Relaxed structures: amorphous GaTaO4 on 4H-SiC

The learned potential PET-MAD made the insulator by melting and quenching. DFT then relaxed each cell, the stacks only partly.

A periodic stack with two interfaces, and hydrogen caps where the channel is cut (C120Ga17H24O80Si120Ta17), relaxed in r2SCAN:
378
Lattice="9.2284 5.328 0 -9.2284 5.328 0 0 0 45.5467" pbc="T T T"
Si 0.021 0.027 0.008
Si -1.527 2.634 0.024
Si -3.09 5.308 0.027
Si 3.047 5.34 0.025
Si 6.157 5.342 0.032
Si 4.6 7.946 0.008
Si -1.568 7.972 0.029
Si 4.589 2.665 0.078
C -4.625 4.415 0.582
C -1.542 4.427 0.579
C 1.529 4.43 0.606
C 4.609 4.455 0.611
C -6.158 7.093 0.638
C -0.026 7.097 0.624
C 3.05 7.104 0.648
C -1.529 9.771 0.591
C 1.535 9.761 0.588
C 0.01 1.779 0.66
C -3.1 7.088 0.671
C 6.152 7.1 0.658
Si 0.005 1.776 2.522
Si -4.619 4.435 2.499
Si -1.536 4.438 2.499
Si 1.535 4.437 2.501
Si 4.612 4.446 2.519
Si -6.155 7.099 2.515
Si -3.079 7.096 2.536
Si -0.003 7.101 2.504
Si 3.069 7.104 2.515
Si 6.152 7.102 2.526
Si -1.532 9.77 2.509
Si 1.537 9.766 2.495
C -1.538 0.888 3.142
C 1.538 0.888 3.142
C -6.152 3.552 3.142
C -3.076 3.552 3.142
C 0 3.552 3.142
C 3.076 3.552 3.142
C 6.152 3.552 3.142
C -4.614 6.216 3.142
C -1.538 6.216 3.142
C 1.538 6.216 3.142
C 4.614 6.216 3.142
C 0 8.88 3.142
Si -1.538 0.888 5.036
Si 1.538 0.888 5.036
Si -6.152 3.552 5.036
Si -3.076 3.552 5.036
Si 0 3.552 5.036
Si 3.076 3.552 5.036
Si 6.152 3.552 5.036
Si -4.614 6.216 5.036
Si -1.538 6.216 5.036
Si 1.538 6.216 5.036
Si 4.614 6.216 5.036
Si 0 8.88 5.036
C -3.076 1.776 5.666
C 0 1.776 5.666
C 3.076 1.776 5.666
C -7.69 4.44 5.666
C -4.614 4.44 5.666
C -1.538 4.44 5.666
C 1.538 4.44 5.666
C 4.614 4.44 5.666
C 7.69 4.44 5.666
C -3.076 7.104 5.666
C 0 7.104 5.666
C 3.076 7.104 5.666
Si -3.076 1.776 7.554
Si 0 1.776 7.554
Si 3.076 1.776 7.554
Si -7.69 4.44 7.554
Si -4.614 4.44 7.554
Si -1.538 4.44 7.554
Si 1.538 4.44 7.554
Si 4.614 4.44 7.554
Si 7.69 4.44 7.554
Si -3.076 7.104 7.554
Si 0 7.104 7.554
Si 3.076 7.104 7.554
C 0 0 8.178
C -4.614 2.664 8.178
C -1.538 2.664 8.178
C 1.538 2.664 8.178
C 4.614 2.664 8.178
C -6.152 5.328 8.178
C -3.076 5.328 8.178
C 0 5.328 8.178
C 3.076 5.328 8.178
C 6.152 5.328 8.178
C -1.538 7.992 8.178
C 1.538 7.992 8.178
Si 0 0 10.071
Si -4.614 2.664 10.071
Si -1.538 2.664 10.071
Si 1.538 2.664 10.071
Si 4.614 2.664 10.071
Si -6.152 5.328 10.071
Si -3.076 5.328 10.071
Si 0 5.328 10.071
Si 3.076 5.328 10.071
Si 6.152 5.328 10.071
Si -1.538 7.992 10.071
Si 1.538 7.992 10.071
C -3.076 1.776 10.702
C 0 1.776 10.702
C 3.076 1.776 10.702
C -7.69 4.44 10.702
C -4.614 4.44 10.702
C -1.538 4.44 10.702
C 1.538 4.44 10.702
C 4.614 4.44 10.702
C 7.69 4.44 10.702
C -3.076 7.104 10.702
C 0 7.104 10.702
C 3.076 7.104 10.702
H -3.076 1.776 11.772
H 0 1.776 11.772
H 3.076 1.776 11.772
H -7.69 4.44 11.772
H -4.614 4.44 11.772
H -1.538 4.44 11.772
H 1.538 4.44 11.772
H 4.614 4.44 11.772
H 7.69 4.44 11.772
H -3.076 7.104 11.772
H 0 7.104 11.772
H 3.076 7.104 11.772
H -3.076 1.776 15.632
H 0 1.776 15.632
H 3.076 1.776 15.632
H -7.69 4.44 15.632
H -4.614 4.44 15.632
H -1.538 4.44 15.632
H 1.538 4.44 15.632
H 4.614 4.44 15.632
H 7.69 4.44 15.632
H -3.076 7.104 15.632
H 0 7.104 15.632
H 3.076 7.104 15.632
C -3.076 1.776 16.702
C 0 1.776 16.702
C 3.076 1.776 16.702
C -7.69 4.44 16.702
C -4.614 4.44 16.702
C -1.538 4.44 16.702
C 1.538 4.44 16.702
C 4.614 4.44 16.702
C 7.69 4.44 16.702
C -3.076 7.104 16.702
C 0 7.104 16.702
C 3.076 7.104 16.702
Si 0 0 17.333
Si -4.614 2.664 17.333
Si -1.538 2.664 17.333
Si 1.538 2.664 17.333
Si 4.614 2.664 17.333
Si -6.152 5.328 17.333
Si -3.076 5.328 17.333
Si 0 5.328 17.333
Si 3.076 5.328 17.333
Si 6.152 5.328 17.333
Si -1.538 7.992 17.333
Si 1.538 7.992 17.333
C 0 0 19.227
C -4.614 2.664 19.227
C -1.538 2.664 19.227
C 1.538 2.664 19.227
C 4.614 2.664 19.227
C -6.152 5.328 19.227
C -3.076 5.328 19.227
C 0 5.328 19.227
C 3.076 5.328 19.227
C 6.152 5.328 19.227
C -1.538 7.992 19.227
C 1.538 7.992 19.227
Si -3.076 1.776 19.85
Si 0 1.776 19.85
Si 3.076 1.776 19.85
Si -7.69 4.44 19.85
Si -4.614 4.44 19.85
Si -1.538 4.44 19.85
Si 1.538 4.44 19.85
Si 4.614 4.44 19.85
Si 7.69 4.44 19.85
Si -3.076 7.104 19.85
Si 0 7.104 19.85
Si 3.076 7.104 19.85
C -3.076 1.776 21.738
C 0 1.776 21.738
C 3.076 1.776 21.738
C -7.69 4.44 21.738
C -4.614 4.44 21.738
C -1.538 4.44 21.738
C 1.538 4.44 21.738
C 4.614 4.44 21.738
C 7.69 4.44 21.738
C -3.076 7.104 21.738
C 0 7.104 21.738
C 3.076 7.104 21.738
Si -1.538 0.888 22.368
Si 1.538 0.888 22.368
Si -6.152 3.552 22.368
Si -3.076 3.552 22.368
Si 0 3.552 22.368
Si 3.076 3.552 22.368
Si 6.152 3.552 22.368
Si -4.614 6.216 22.368
Si -1.538 6.216 22.368
Si 1.538 6.216 22.368
Si 4.614 6.216 22.368
Si 0 8.88 22.368
C -1.538 0.888 24.262
C 1.538 0.888 24.262
C -6.152 3.552 24.262
C -3.076 3.552 24.262
C 0 3.552 24.262
C 3.076 3.552 24.262
C 6.152 3.552 24.262
C -4.614 6.216 24.262
C -1.538 6.216 24.262
C 1.538 6.216 24.262
C 4.614 6.216 24.262
C 0 8.88 24.262
Si 0.002 1.785 24.88
Si -7.685 4.441 24.887
Si -4.605 4.429 24.897
Si -1.54 4.445 24.881
Si 1.537 4.442 24.908
Si 4.617 4.448 24.907
Si 7.684 4.442 24.869
Si -6.148 7.098 24.88
Si -3.075 7.099 24.874
Si 0.004 7.107 24.895
Si 3.07 7.1 24.925
Si 6.152 7.096 24.887
C 7.686 4.45 26.747
C -1.538 4.458 26.747
C -3.072 7.099 26.749
C 0.007 1.8 26.767
C -4.585 4.408 26.799
C 1.538 4.441 26.815
C -7.675 4.462 26.782
C 4.621 4.456 26.824
C -6.131 7.09 26.764
C 0.006 7.124 26.784
C 6.165 7.083 26.761
C 3.059 7.101 26.855
Si -0.007 0.022 27.307
Si -1.543 8.012 27.337
Si -1.546 2.696 27.367
Si 1.56 2.652 27.382
Si -6.104 5.312 27.38
Si -3.061 5.324 27.399
Si -0.017 5.339 27.417
Si 6.181 5.333 27.435
Si 4.639 7.941 27.441
Si -4.599 7.985 27.353
Si 3.061 5.317 27.483
Si 1.514 8.027 27.463
O 9.124 5.36 28.936
O 1.729 2.573 29.014
O -1.632 2.744 28.968
O -5.941 5.243 29.036
O -0.125 5.42 29.021
O -4.572 7.972 29.008
O -1.655 8.057 28.988
O 3.022 5.165 29.144
O -3.008 5.407 29.073
O 4.731 7.739 29.069
O 1.437 8.21 29.095
O 6.275 5.322 29.152
Ga -1.378 6.383 29.915
Ga -2.89 1.944 29.986
Ga -7.041 4.261 30.082
Ga -3.135 8.791 30.177
Ta 2.966 2.987 30.406
Ga -4.208 5.893 30.468
Ga 3.864 5.874 30.638
Ta 8.619 5.413 30.732
O 4.5 4.134 31.031
O -5.705 6.738 31.127
O -2.854 7.071 31.051
O -1.458 1.589 31.251
O -8.117 5.205 31.301
O 2.868 8.419 31.314
O -0.322 6.715 31.414
O 5.123 6.95 31.471
O -1.704 9.345 31.451
O 1.785 3.487 31.731
O -4.047 4.539 31.748
Ga 1.363 7.383 31.781
O 2.549 5.986 31.99
Ta -4.737 3.105 32.611
Ga -1.253 7.864 32.591
O 0.525 8.34 33.142
Ta 1.995 4.55 33.369
O 3.13 8.684 33.92
O -3.462 2.724 34.005
O 3.49 4.131 34.117
O -2.253 7.588 34.062
O 1.199 6.071 34.277
O 0.657 3.503 34.355
Ta 1.652 7.815 34.871
O -2.791 4.979 35.151
O -1.122 1.9 35.454
Ta -2.716 6.717 35.625
Ta -2.771 2.895 35.766
O 0.338 8.53 35.888
Ta 0.322 2.985 36.066
O 2.742 7.103 36.22
O 1.982 2.123 36.526
O 5.792 6.573 36.524
O -4.377 7.157 36.454
O -2.209 9.184 36.843
O -4.214 3.749 36.91
O -1.324 3.788 36.921
O 1.022 4.639 36.963
O -1.374 6.626 36.951
O 3.859 4.452 37.099
Ta 5.769 4.964 37.545
Ga 2.366 5.876 37.488
Ta 3.452 2.549 37.612
Ga -0.426 8.354 37.607
Ga -0.438 5.337 37.971
O 0.556 9.859 38.144
O 0.782 6.91 38.368
Ta -4.517 4.344 38.598
O -5.848 6.055 38.578
O 5.129 3.255 38.844
O 0.621 1.61 38.913
O -3.161 5.781 38.913
O 6.512 5.737 39.051
O 2.524 3.24 39.201
O -6.196 3.656 39.158
O 3.042 6.018 39.226
O -1.403 8.163 39.334
O -0.371 4.235 39.433
Ta -7.626 5.309 39.395
O -3.45 3.22 39.554
Ta -3.102 7.356 39.881
Ga 1.958 7.45 40.023
Ga -2.516 1.822 40.147
Ta 0.642 2.957 40.325
Ga 3.159 4.556 40.403
O 1.15 9.23 40.635
Ga -0.509 8.473 41.06
O 1.606 1.176 41.192
O -0.95 2.126 41.187
O 0.538 6.872 41.22
O -4.306 6.879 41.328
O 1.62 4.18 41.384
O -2.007 7.402 41.543
O 4.509 4.664 41.58
O 3.078 7.079 41.612
O 7.969 4.719 41.7
O 6.007 6.838 41.815
Ta 4.316 6.268 42.663
Ta 7.654 6.204 42.765
Ga 1.106 6.401 42.887
Ga -7.445 6.317 43.01
Ta -3.275 7.059 43
O 0.033 0.19 43.864
O 1.562 2.554 43.903
O 0.026 5.344 43.876
O -6.18 5.362 43.866
O -3.138 5.435 43.895
O 3.043 5.431 43.914
O 6.2 5.416 43.894
O 4.606 7.716 43.948
O -1.8 7.918 43.947
O 1.445 7.896 43.894
O -1.501 2.41 43.954
O -4.573 8.002 43.963
Si 1.539 2.655 45.52
Si -6.155 5.319 45.501
Si -0.002 5.325 45.497
Si 1.509 7.975 45.509

A periodic stack with two interfaces, and hydrogen caps where the channel is cut (C120Ga17H24O80Si120Ta17), relaxed in r2SCAN:
378
Lattice="9.2284 5.328 0 -9.2284 5.328 0 0 0 44.8753" pbc="T T T"
Si -1.561 2.662 0.045
Si -6.176 5.337 0.043
Si -3.073 5.304 0.014
Si -4.61 7.977 0.04
Si 4.619 7.976 0.028
C -0.001 1.774 0.59
C 3.071 1.774 0.649
C -4.623 4.436 0.62
C -1.535 4.432 0.648
C 1.533 4.423 0.58
C 4.647 4.438 0.611
C -3.078 7.079 0.627
C 0.02 7.098 0.596
C 3.091 7.07 0.602
C 6.148 7.088 0.641
C -1.523 9.74 0.578
C 1.53 9.753 0.631
Si 0.003 1.778 2.502
Si 3.072 1.776 2.522
Si -4.615 4.441 2.516
Si -1.537 4.439 2.523
Si 1.536 4.434 2.495
Si 4.624 4.444 2.502
Si -3.077 7.098 2.516
Si 0.006 7.105 2.497
Si 3.08 7.094 2.503
Si 6.148 7.098 2.519
Si -1.535 9.76 2.493
Si 1.532 9.763 2.512
C -1.538 0.888 3.142
C 1.538 0.888 3.142
C -6.152 3.552 3.142
C -3.076 3.552 3.142
C 0 3.552 3.142
C 3.076 3.552 3.142
C 6.152 3.552 3.142
C -4.614 6.216 3.142
C -1.538 6.216 3.142
C 1.538 6.216 3.142
C 4.614 6.216 3.142
C 0 8.88 3.142
Si -1.538 0.888 5.036
Si 1.538 0.888 5.036
Si -6.152 3.552 5.036
Si -3.076 3.552 5.036
Si 0 3.552 5.036
Si 3.076 3.552 5.036
Si 6.152 3.552 5.036
Si -4.614 6.216 5.036
Si -1.538 6.216 5.036
Si 1.538 6.216 5.036
Si 4.614 6.216 5.036
Si 0 8.88 5.036
C -3.076 1.776 5.666
C 0 1.776 5.666
C 3.076 1.776 5.666
C -7.69 4.44 5.666
C -4.614 4.44 5.666
C -1.538 4.44 5.666
C 1.538 4.44 5.666
C 4.614 4.44 5.666
C 7.69 4.44 5.666
C -3.076 7.104 5.666
C 0 7.104 5.666
C 3.076 7.104 5.666
Si -3.076 1.776 7.554
Si 0 1.776 7.554
Si 3.076 1.776 7.554
Si -7.69 4.44 7.554
Si -4.614 4.44 7.554
Si -1.538 4.44 7.554
Si 1.538 4.44 7.554
Si 4.614 4.44 7.554
Si 7.69 4.44 7.554
Si -3.076 7.104 7.554
Si 0 7.104 7.554
Si 3.076 7.104 7.554
C 0 0 8.178
C -4.614 2.664 8.178
C -1.538 2.664 8.178
C 1.538 2.664 8.178
C 4.614 2.664 8.178
C -6.152 5.328 8.178
C -3.076 5.328 8.178
C 0 5.328 8.178
C 3.076 5.328 8.178
C 6.152 5.328 8.178
C -1.538 7.992 8.178
C 1.538 7.992 8.178
Si 0 0 10.071
Si -4.614 2.664 10.071
Si -1.538 2.664 10.071
Si 1.538 2.664 10.071
Si 4.614 2.664 10.071
Si -6.152 5.328 10.071
Si -3.076 5.328 10.071
Si 0 5.328 10.071
Si 3.076 5.328 10.071
Si 6.152 5.328 10.071
Si -1.538 7.992 10.071
Si 1.538 7.992 10.071
C -3.076 1.776 10.702
C 0 1.776 10.702
C 3.076 1.776 10.702
C -7.69 4.44 10.702
C -4.614 4.44 10.702
C -1.538 4.44 10.702
C 1.538 4.44 10.702
C 4.614 4.44 10.702
C 7.69 4.44 10.702
C -3.076 7.104 10.702
C 0 7.104 10.702
C 3.076 7.104 10.702
H -3.076 1.776 11.772
H 0 1.776 11.772
H 3.076 1.776 11.772
H -7.69 4.44 11.772
H -4.614 4.44 11.772
H -1.538 4.44 11.772
H 1.538 4.44 11.772
H 4.614 4.44 11.772
H 7.69 4.44 11.772
H -3.076 7.104 11.772
H 0 7.104 11.772
H 3.076 7.104 11.772
H -3.076 1.776 15.632
H 0 1.776 15.632
H 3.076 1.776 15.632
H -7.69 4.44 15.632
H -4.614 4.44 15.632
H -1.538 4.44 15.632
H 1.538 4.44 15.632
H 4.614 4.44 15.632
H 7.69 4.44 15.632
H -3.076 7.104 15.632
H 0 7.104 15.632
H 3.076 7.104 15.632
C -3.076 1.776 16.702
C 0 1.776 16.702
C 3.076 1.776 16.702
C -7.69 4.44 16.702
C -4.614 4.44 16.702
C -1.538 4.44 16.702
C 1.538 4.44 16.702
C 4.614 4.44 16.702
C 7.69 4.44 16.702
C -3.076 7.104 16.702
C 0 7.104 16.702
C 3.076 7.104 16.702
Si 0 0 17.333
Si -4.614 2.664 17.333
Si -1.538 2.664 17.333
Si 1.538 2.664 17.333
Si 4.614 2.664 17.333
Si -6.152 5.328 17.333
Si -3.076 5.328 17.333
Si 0 5.328 17.333
Si 3.076 5.328 17.333
Si 6.152 5.328 17.333
Si -1.538 7.992 17.333
Si 1.538 7.992 17.333
C 0 0 19.227
C -4.614 2.664 19.227
C -1.538 2.664 19.227
C 1.538 2.664 19.227
C 4.614 2.664 19.227
C -6.152 5.328 19.227
C -3.076 5.328 19.227
C 0 5.328 19.227
C 3.076 5.328 19.227
C 6.152 5.328 19.227
C -1.538 7.992 19.227
C 1.538 7.992 19.227
Si -3.076 1.776 19.85
Si 0 1.776 19.85
Si 3.076 1.776 19.85
Si -7.69 4.44 19.85
Si -4.614 4.44 19.85
Si -1.538 4.44 19.85
Si 1.538 4.44 19.85
Si 4.614 4.44 19.85
Si 7.69 4.44 19.85
Si -3.076 7.104 19.85
Si 0 7.104 19.85
Si 3.076 7.104 19.85
C -3.076 1.776 21.738
C 0 1.776 21.738
C 3.076 1.776 21.738
C -7.69 4.44 21.738
C -4.614 4.44 21.738
C -1.538 4.44 21.738
C 1.538 4.44 21.738
C 4.614 4.44 21.738
C 7.69 4.44 21.738
C -3.076 7.104 21.738
C 0 7.104 21.738
C 3.076 7.104 21.738
Si -1.538 0.888 22.369
Si 1.538 0.888 22.369
Si -6.152 3.552 22.369
Si -3.076 3.552 22.369
Si 0 3.552 22.369
Si 3.076 3.552 22.369
Si 6.152 3.552 22.369
Si -4.614 6.216 22.369
Si -1.538 6.216 22.369
Si 1.538 6.216 22.369
Si 4.614 6.216 22.369
Si 0 8.88 22.369
C -1.538 0.888 24.262
C 1.538 0.888 24.262
C -6.152 3.552 24.262
C -3.076 3.552 24.262
C 0 3.552 24.262
C 3.076 3.552 24.262
C 6.152 3.552 24.262
C -4.614 6.216 24.262
C -1.538 6.216 24.262
C 1.538 6.216 24.262
C 4.614 6.216 24.262
C 0 8.88 24.262
Si -3.077 1.784 24.923
Si 0.003 1.773 24.885
Si -7.692 4.444 24.91
Si -4.611 4.441 24.896
Si -1.539 4.44 24.884
Si 1.538 4.438 24.919
Si 4.611 4.442 24.886
Si 7.687 4.445 24.877
Si -6.153 7.102 24.877
Si -3.077 7.097 24.9
Si -0.004 7.106 24.866
Si 3.08 7.106 24.919
C 3.075 1.776 26.739
C -0.017 7.127 26.724
C 0.009 1.771 26.763
C -1.529 4.448 26.76
C 4.602 4.446 26.768
C -7.7 4.454 26.839
C -4.608 4.455 26.768
C 7.666 4.461 26.755
C -3.078 7.096 26.816
C 3.078 7.114 26.841
C -3.075 1.805 26.855
C 1.532 4.44 26.874
Si 1.55 2.615 27.419
Si -1.49 2.685 27.407
Si 4.595 2.665 27.375
Si -6.127 5.341 27.398
Si -3.065 5.299 27.43
Si 3.092 5.333 27.443
Si 6.122 5.336 27.386
Si 9.187 5.342 27.412
Si -0.028 5.378 27.378
Si -1.55 8.022 27.35
Si 1.509 7.987 27.392
Si -4.624 2.725 27.512
O 4.47 2.657 28.995
O -1.205 2.802 29.034
O 6.059 5.244 29.04
O -5.979 5.427 29.03
O -0.212 5.595 29.021
O 1.281 7.894 29.013
O -1.489 8.168 29.007
O 1.627 2.345 29.061
O -4.675 2.89 29.115
O -2.97 5.108 29.075
O 3.206 5.295 29.106
O 8.964 5.442 29.061
Ga -1.451 4.396 30.089
Ga 0.196 1.848 30.225
Ta -0.093 7.374 30.238
Ga -4.377 4.268 30.34
Ta -5.833 6.981 30.308
Ta 7.423 4.856 30.4
Ta 3.961 5.025 30.808
O 0.144 3.587 31.082
O -4.502 6.08 31.118
O -1.161 1.019 31.236
O 3.424 3.295 31.3
O -2.795 3.734 31.294
O -0.905 8.797 31.257
O 1.761 1.046 31.375
O -0.807 5.897 31.356
O 4.193 6.777 31.477
O 5.82 4.694 31.568
O 1.231 7.663 31.575
O -5.575 3.962 31.853
O 2.218 5.369 31.907
Ta 0.491 4.844 32.463
Ta 2.867 7.754 32.477
Ga -2.663 3.063 32.974
Ga -7.286 5.664 33.071
O -0.922 3.688 33.486
O 6.506 6.624 33.548
O 1.493 3.517 33.682
O 4.411 3.933 33.715
O 0.063 6.309 33.849
O -1.718 9.001 33.772
O 1.928 9.297 33.846
Ta 6.098 4.848 33.888
O 0.362 0.893 34.005
O -5.859 6.511 34.096
O 3.402 6.993 34.082
O -3.633 3.841 34.352
O -2.81 6.626 34.386
Ga -4.287 5.562 34.538
Ta -0.013 2.495 34.782
Ta 3.054 3.234 34.846
Ta -1.19 7.352 34.787
Ga 1.378 9.303 35.617
O -1.6 2.643 35.837
O 2.997 4.828 35.792
O 5.927 4.796 35.783
Ga 3.206 6.644 35.826
O 1.443 2.611 35.953
O -0.459 9.131 35.973
O 4.25 2.458 36.343
O -4.257 5.08 36.407
O 1.762 7.62 36.364
Ta -3.272 3.356 36.534
O -1.015 6.649 36.516
O 4.709 7.372 36.604
O -7.075 5.158 36.749
Ga 5.013 4.041 37.209
Ta -5.775 6.283 37.451
Ga 0.431 7.073 37.583
Ga -1.129 9.605 37.663
O -1.127 0.684 38.246
O -2.589 3.185 38.269
O 3.725 4.592 38.325
O 1.167 5.649 38.33
O -2.772 8.932 38.329
O 2.505 2.221 38.4
O 0.103 8.585 38.63
O 0.155 3.204 38.841
Ta 1.977 4.082 38.896
O -4.85 5.681 38.896
Ta -1.215 2.14 39.362
Ga -2.954 8.701 40.235
Ga 0.215 8.827 40.508
O 2.028 4.226 40.718
Ga -4.698 6.021 40.688
O -2.666 1.931 40.836
O -1.467 9.623 40.839
O 4.731 4.012 40.907
O -3.047 6.929 40.856
O -0.168 7.078 40.913
O -0.194 1.402 40.956
O -7.574 4.455 41.089
O -1.831 4.521 41.061
O -6.175 7.015 41.191
O -4.71 4.238 41.258
Ga 1.453 0.921 42.013
Ta -3.032 3.415 42.006
Ta -1.372 6.237 42.014
Ta 3.349 3.56 42.051
Ga 7.711 5.786 42.058
Ga -6.267 3.72 42.324
O 0.023 0.116 43.195
O 1.67 2.574 43.163
O -4.593 2.784 43.237
O 3.124 5.059 43.224
O -2.967 5.202 43.231
O -0.172 5.376 43.228
O 6.324 5.406 43.189
O -1.603 7.719 43.23
O 1.74 7.995 43.211
O -1.755 2.677 43.273
O 4.53 2.666 43.293
O -6.314 5.337 43.276
Si 1.55 2.643 44.827
Si 6.188 5.326 44.81
Si 1.572 7.976 44.829
Si -0.009 5.319 44.869
Si 3.095 5.286 44.857
Si -1.542 7.947 44.861
Si 0.01 10.646 44.861
